Relaxed structures: amorphous La62Hf38 oxynitride with 10% N

A learned potential made each cell by melting and quenching, and DFT then relaxed it at 0 K.

A cell of the glass, with its volume free (Hf15La24N6O57), relaxed in r2SCAN+rVV10:
102
Lattice="11.7871 0 0 0 11.7871 0 0 0 11.7871" pbc="T T T"
O 10.515 5.535 0.107
O 9.749 10.671 0.073
La 3.094 2.939 0.323
O 3.92 6.823 0.349
O 6.678 6.297 0.412
O 11.371 2.446 0.579
O 2.297 10.036 0.631
O 4.52 1.098 0.861
O 7.778 3.53 0.936
O 5.864 9.929 0.991
O 7.463 0.586 1.25
Hf 11.768 4.377 1.297
La 11.755 10.816 1.358
O 4.894 3.979 1.522
La 2.023 7.788 1.555
O 9.132 8.037 1.564
La 9.339 1.957 1.696
Hf 5.063 5.911 1.717
La 8.563 5.687 1.794
La 8.034 10.129 2.139
La 4.071 10.851 2.076
O 1.671 3.597 2.308
O 0.489 6.066 2.434
La 6.085 2.206 2.507
O 10.274 4.008 2.585
O 9.889 11.651 2.809
O 0.431 9.102 2.867
N 3.561 6.252 3.099
O 6.444 6.561 3.114
O 3.008 9.099 3.32
O 0.735 11.745 3.296
Hf 1.987 5.234 3.611
O 8.035 2.76 3.793
O 6.594 11.105 4.026
La 10.93 7.514 4.137
O 3.225 11.626 4.129
N 9.019 5.802 4.249
O 4.636 2.24 4.295
O 8.618 8.716 4.334
La 2.053 1.8 4.421
Hf 1.588 10.166 4.49
Hf 10.788 0.293 4.605
O 10.93 2.266 4.615
Hf 9.46 3.795 4.595
Hf 7.467 7.031 4.72
La 3.992 7.793 4.961
O 2.463 4.024 5.116
O 1.416 6.517 5.069
O 6.118 8.606 5.437
O 0.131 9.12 5.515
Hf 7.624 10.207 5.473
O 9.376 11.255 5.649
O 0.696 11.766 5.736
La 4.827 4.017 5.805
La 4.835 0.255 5.912
O 3.06 9.744 6.034
O 6.344 5.98 6.094
O 2.861 1.648 6.649
O 9.213 3.673 6.588
O 10.812 6.199 6.633
La 1.252 5.052 6.915
O 5.811 2.344 6.97
N 6.967 11.267 7.108
O 7.975 8.406 7.293
O 4.072 7.486 7.385
Hf 6.121 7.378 7.63
La 11.445 8.336 7.639
O 3.461 4.448 7.728
La 1.411 0.233 7.924
La 7.909 1.787 7.908
Hf 9.712 5.063 8.014
Hf 3.544 9.455 8.066
O 3.861 11.443 8.267
N 1.494 9.718 8.447
Hf 7.65 9.972 8.54
O 5.719 9.197 8.641
La 4.137 2.281 8.746
O 11.434 4.393 8.721
O 1.295 6.549 8.73
O 10.845 0.995 8.765
O 9.876 9.668 8.943
O 8.539 3.919 9.186
N 5.98 6.34 9.317
O 10.125 6.676 9.32
La 3.577 6 9.524
O 8.292 0.051 9.565
O 6.294 1.987 9.8
O 2.111 1.947 9.938
O 3.428 8.686 10.034
Hf 10.212 11.282 9.969
La 11.773 2.59 10.124
Hf 0.067 6.115 10.319
O 4.298 3.973 10.488
Hf 1.593 9.503 10.5
La 6.738 4.294 10.65
O 7.567 9.431 10.561
O 0.38 11.2 10.68
La 5.647 8.207 11.014
La 6.412 0.108 11.145
N 0.37 8.007 11.135
La 9.505 8.193 11.151
O 1.208 4.686 11.32

A cell of the glass, with its volume free (Hf14La24N6O55), relaxed in r2SCAN+rVV10:
99
Lattice="11.5679 0 0 0 11.5679 0 0 0 11.5679" pbc="T T T"
O 11.481 5.401 0.095
La 8.287 0.787 0.543
O 8.716 3.556 0.696
La 11.005 3.135 0.868
La 2.891 0.858 1.016
O 10.4 10.507 1.039
O 4.216 2.736 1.301
Hf 1.463 6.139 1.343
La 8.794 8.772 1.351
O 6.109 4.55 1.834
O 6.244 9.115 1.897
O 1.556 10.506 1.907
O 0.893 1.563 2.168
N 0.372 7.64 2.165
Hf 8.13 4.531 2.303
O 3.203 6.736 2.296
La 5.661 6.9 2.302
O 8.324 6.542 2.443
O 7.047 1.049 2.549
Hf 11.353 11.406 2.537
O 9.891 1.362 2.559
O 1.242 4.651 2.593
Hf 5.522 2.54 2.81
O 10.031 4.193 2.992
O 8.696 10.271 3.336
O 4.556 0.742 3.35
La 1.824 8.859 3.524
La 6.268 10.56 3.717
N 7.39 3.35 3.847
La 10.546 6.27 3.837
Hf 8.46 1.681 3.985
La 0.318 2.917 4.07
La 3.117 5.252 4.276
O 4.571 3.288 4.381
O 5.277 6.453 4.405
N 11.522 10.471 4.367
Hf 9.629 9.737 5.066
O 2.348 7.331 5.244
O 1.726 1.689 5.35
O 9.979 2.012 5.417
O 0.247 4.98 5.362
O 4.94 9.788 5.439
O 7.406 0.717 5.476
O 10.361 7.91 5.608
O 7.788 8.765 5.615
La 3.942 1.262 5.693
O 8.825 5.496 5.701
La 6.48 4.381 5.909
O 4.14 5.276 6.318
La 4.512 7.591 6.448
La 0.257 0.24 6.531
Hf 8.582 7.219 6.729
N 9.561 10.807 6.774
Hf 8.714 1.154 7.105
La 10.381 4.12 7.074
La 0.829 6.996 7.104
O 4.828 2.842 7.218
O 6.692 6.45 7.204
La 6.52 10.113 7.276
O 8.163 3.132 7.452
O 4.642 11.535 7.691
N 1.748 4.819 8.026
O 10.148 6.515 7.953
O 2.647 8.378 7.993
O 10.546 1.641 8.058
Hf 3.741 4.4 8.067
O 1.717 0.84 8.227
O 7.555 0.35 8.538
O 8.058 8.263 8.463
O 4.339 6.208 8.864
O 5.478 8.688 8.919
La 2.936 10.635 9.031
La 5.378 1.613 9.25
Hf 6.531 6.714 9.308
La 9.265 10.049 9.316
O 11.455 10.582 9.274
O 6.203 4.617 9.414
O 10.701 4.392 9.478
Hf 0.274 1.075 9.726
N 0.814 7.006 9.655
Hf 2.841 7.292 9.73
O 3.63 3.308 9.786
La 8.274 3.653 9.899
Hf 1.192 4.58 9.948
Hf 10.38 6.475 10.037
O 8.335 6.039 10.114
O 1.049 2.717 10.728
O 4.417 11.507 10.739
O 1.554 0.005 10.907
O 10.144 1.434 10.856
O 6.825 2.134 10.938
O 10.035 8.273 10.919
O 2.985 8.856 10.909
O 2.616 5.65 11.157
O 5.734 6.991 11.221
La 5.488 9.458 11.185
O 7.769 10.176 11.255
La 4.803 4.501 11.369
La 0.601 9.389 11.442

A cell of the glass, with its volume free (Hf15La24N6O57), relaxed in r2SCAN+rVV10:
102
Lattice="11.5738 0 0 0 11.5738 0 0 0 11.5738" pbc="T T T"
Hf 1.791 1.437 0.094
O 11.407 1.76 0.133
Hf 7.501 4.075 0.47
O 1.324 6.096 1.016
La 11.011 10.305 1.001
O 3.17 8.131 1.1
O 6.293 9.105 1.092
O 5.586 3.884 1.228
La 4.962 6.179 1.193
O 1.678 11.242 1.217
La 7.2 11.516 1.166
O 9.348 0.49 1.385
Hf 9.907 2.449 1.638
N 2.986 2.106 1.688
O 7.364 6.541 1.691
La 3.936 10.146 1.824
N 11.364 3.937 1.941
Hf 1.948 4.028 1.874
O 9.104 8.769 1.878
N 8.47 3.911 2.238
La 9.716 6.177 2.359
O 3.408 5.192 2.695
Hf 6.999 8.221 2.789
O 6.575 1.339 2.981
La 1.951 7.325 3.141
La 4.532 2.856 3.334
O 5.161 7.646 3.375
La 1.689 0.681 3.529
O 7.164 10.122 3.564
O 10.063 2.118 3.709
O 2.597 9.521 3.685
N 1.662 3.116 3.847
O 11.226 11.115 3.879
O 4.332 0.072 3.981
Hf 11.3 3.721 4.04
O 11.385 8.112 3.996
O 0.298 5.645 4.241
O 8.196 7.309 4.205
La 7.892 2.99 4.377
La 9.638 9.505 4.402
Hf 6.313 0.061 4.571
O 9.458 4.614 5.185
O 4.081 4.151 5.325
O 8.179 0.44 5.427
La 4.822 6.511 5.403
O 6.675 4.836 5.479
O 2.231 6.786 5.65
O 6.014 1.907 5.658
Hf 0.048 7.101 5.802
La 3.387 10.273 5.788
La 10.59 0.709 5.913
Hf 8.195 6.142 5.948
O 1.897 0.745 5.994
O 11.406 2.93 6.054
La 1.936 4.28 6.057
O 9.693 7.558 6.34
O 5.993 10.805 6.506
O 10.046 10.246 6.782
O 6.697 7.171 6.892
O 4.072 8.364 6.907
O 11.485 5.433 7.003
La 5.188 3.444 7.23
Hf 7.121 0.857 7.329
Hf 10.037 3.873 7.256
O 8.674 2.305 7.361
N 0.672 8.101 7.526
La 7.953 9.216 7.644
O 8.777 5.39 7.791
O 3.644 5.67 7.783
Hf 2.553 7.45 7.841
Hf 1.988 1.093 8.018
O 2.678 3.059 8.034
O 2.762 10.81 7.999
O 0.074 0.763 8.321
O 5.564 1.421 8.477
O 7.981 11.377 8.716
La 11.459 9.965 8.83
La 10.62 6.659 8.864
O 10.76 3.544 9.036
La 5.647 6.55 9.101
O 9.367 8.454 9.258
La 4.598 10.349 9.414
O 4.898 4.021 9.51
O 1.438 6.069 9.544
O 6.399 8.68 9.496
Hf 2.931 4.557 9.638
O 3.162 8.38 9.568
La 9.601 1.421 9.887
O 2.747 0.905 10
O 10.258 10.896 10.583
O 3.789 6.095 10.757
O 6.892 5.761 10.86
La 4.899 2.167 10.965
O 0.532 8.682 10.957
La 11.369 4.476 11.103
Hf 2.051 7.415 11.137
N 2.113 3.565 11.211
La 8.119 7.927 11.271
O 9.306 3.297 11.366
O 7.12 2.051 11.456
O 5.006 11.374 11.513
O 9.845 6.301 11.559

A cell of the glass, with its volume free (Hf15La25N7O57), relaxed in r2SCAN+rVV10:
104
Lattice="11.6543 0 0 0 11.6543 0 0 0 11.6543" pbc="T T T"
O 7.318 10.699 0.122
O 8.65 8.457 0.151
O 4.328 1.257 0.388
O 2.296 3.658 0.399
O 5.462 4.143 0.406
La 1.232 5.911 0.534
Hf 6.651 8.79 0.545
O 4.898 9.965 0.613
O 0.997 10.39 0.724
O 6.912 6.563 0.786
O 3.573 6.337 0.899
La 9.345 0.131 0.989
La 1.88 0.781 1.146
O 11.178 1.787 1.111
La 2.841 8.922 1.292
O 9.876 6.208 1.673
O 7.701 3.829 1.794
La 4.081 3.452 2.133
La 10.11 3.545 2.201
O 1.217 7.464 2.169
O 6.787 8.612 2.463
La 5.377 11.329 2.487
O 3.083 10.95 2.717
O 8.741 1.535 2.845
La 10.959 8.537 3.029
O 9.148 10.245 2.988
O 2.32 1.82 3.125
La 7.514 6.185 3.127
O 5.481 1.904 3.219
O 0.447 4.487 3.221
O 3.813 8.272 3.375
Hf 7.212 2.9 3.601
La 2.49 6.465 4.014
O 3.242 4.131 4.19
N 6.096 4.599 4.188
Hf 7.692 9.233 4.19
O 9.223 7.462 4.328
Hf 1.43 3.129 4.353
O 8.933 3.916 4.429
N 0.177 10.519 4.445
Hf 2.002 11.473 4.396
N 6.058 10.411 4.556
La 9.894 0.193 4.69
O 11.505 1.945 4.828
O 0.499 7.403 4.844
N 6.584 7.595 5.143
Hf 4.603 8.886 5.129
La 10.791 5.539 5.309
O 7.166 1.923 5.456
N 2.799 10.053 5.627
La 4.639 2.38 5.668
Hf 5.605 5.891 5.847
N 2.55 1.271 5.864
O 8.687 9.909 5.853
O 1.236 4.392 5.984
N 3.877 6.955 5.971
Hf 8.589 3.054 6.429
La 0.669 9.119 6.433
O 10.384 3.781 6.821
O 7.756 4.933 6.905
La 6.877 11.166 6.879
La 8.248 7.544 6.952
O 9.286 1.133 7.095
O 4.887 4.206 7.112
O 4.921 9.782 7.066
La 0.528 1.95 7.26
Hf 3.298 11.267 7.279
O 10.688 6.605 7.432
O 4.888 0.868 7.552
La 2.555 5.244 7.666
O 6.12 6.512 7.819
O 1.264 11.29 7.758
O 1.859 7.508 8.127
O 7.34 9.028 8.321
O 8.045 3.081 8.464
Hf 6.348 4.53 8.536
La 4.517 8.128 8.535
O 1.997 3.238 8.661
O 11.139 9.163 8.728
La 9.814 4.805 8.865
O 10.651 2.497 9.109
O 7.5 11.615 9.107
Hf 8.976 1.3 9.23
Hf 0.181 7.311 9.252
O 3.514 10.452 9.276
O 4.41 5.321 9.629
La 8.987 9.567 9.764
O 5.985 2.934 9.865
O 0.399 5.339 9.893
O 9.805 7.003 9.974
La 1.05 10.551 9.974
O 7.357 5.287 10.207
O 10.152 11.58 10.247
La 3.699 2.862 10.256
La 5.459 11.548 10.442
O 1.694 1.131 10.485
O 5.468 7.918 10.706
La 0.312 2.925 10.792
O 1.198 7.888 10.887
O 8.262 1.778 11.171
Hf 7.378 3.54 11.412
O 9.433 4.328 11.376
Hf 5.136 6.021 11.385
Hf 8.849 6.411 11.651

A cell of the glass, with its volume free (Hf15La24N6O57), relaxed in r2SCAN+rVV10:
102
Lattice="11.6895 0 0 0 11.6895 0 0 0 11.6895" pbc="T T T"
O 4.617 0.662 0.249
La 3.511 5.444 0.548
La 8.559 7.628 0.542
O 0.528 7.973 0.497
O 5.238 3.313 0.705
O 9.157 9.891 0.663
La 2.411 0.324 0.797
O 7.2 0.742 1.008
O 8.645 3.298 1.017
La 5.037 8.744 1.025
Hf 6.827 4.452 1.331
O 1.068 2.162 1.398
Hf 10.805 2.542 1.355
Hf 11.516 6.101 1.611
O 5.58 6.049 1.654
O 3.221 7.421 1.845
Hf 5.464 1.48 1.899
O 3.299 10.131 1.871
O 0.532 10.5 2.082
Hf 1.732 8.818 2.214
O 11.155 4.265 2.383
O 9.994 7.138 2.36
N 7.005 8.507 2.36
La 8.026 10.742 2.404
O 3.613 1.436 2.746
N 10.081 1.388 2.827
O 2.838 4.949 2.784
O 7.786 5.285 2.921
O 0.868 6.99 3.086
O 6.189 3.022 3.167
O 5.957 11.679 3.265
La 1.89 3.033 3.457
Hf 6.65 6.875 3.491
Hf 2.925 6.695 3.846
La 8.969 3.449 3.91
N 2.433 8.804 4.128
La 3.747 11.074 4.12
La 11.446 11.511 4.148
La 9.963 8.073 4.424
O 9.29 10.358 4.362
O 4.854 6.868 4.513
O 1.822 0.689 5.049
Hf 5.439 2.68 5.058
N 7.699 7.459 5.174
O 0.555 3.141 5.393
O 7.55 2.238 5.477
O 3.462 3.099 5.468
O 9.708 4.806 5.546
O 2.157 6.231 5.721
La 7.718 11.631 5.683
O 5.224 0.852 5.869
O 11.611 9.771 5.876
O 4.162 9.954 6.085
O 5.789 4.081 6.427
La 1.93 8.677 6.355
La 5.748 8.296 6.465
Hf 1.832 2.102 6.596
La 0.071 5.118 6.58
O 10.549 7.317 6.681
La 8.474 6.171 6.958
O 6.564 10.398 7.135
La 3.776 5.081 7.25
O 9.361 11.609 7.383
Hf 4.611 11.346 7.55
O 1.882 3.919 7.735
La 10.436 9.435 7.814
O 3.217 1.117 7.905
La 7.247 2.756 7.867
O 4.076 7.435 8.014
O 2.533 10.281 8.018
N 0.523 1.557 8.146
O 9.467 2.844 8.292
O 7.264 7.898 8.274
O 5.931 0.837 8.676
O 7.452 4.984 8.678
Hf 10.294 1.1 8.826
O 1.371 7.84 9.026
Hf 1.715 0.088 9.087
O 11.277 5.316 9.083
O 4.787 10.021 9.206
O 11.475 10.998 9.304
Hf 3.132 8.8 9.521
La 7.111 10.171 9.454
O 4.156 4.519 9.689
La 5.967 6.549 9.766
La 1.045 3.433 9.892
O 10.371 8.329 10.013
O 8.816 0.086 10.073
La 4.743 2.217 10.221
O 7.271 2.674 10.314
La 9.184 4.435 10.258
Hf 0.111 6.884 10.31
O 2.33 1.527 10.425
O 2.116 10.324 10.658
N 10.48 2.146 10.919
O 3.941 7.56 10.883
O 6.674 8.486 11.009
Hf 8.409 1.544 11.384
O 7.417 5.552 11.433
O 1.178 5.41 11.539
La 11.176 10.091 11.482
O 10.298 6.037 11.594
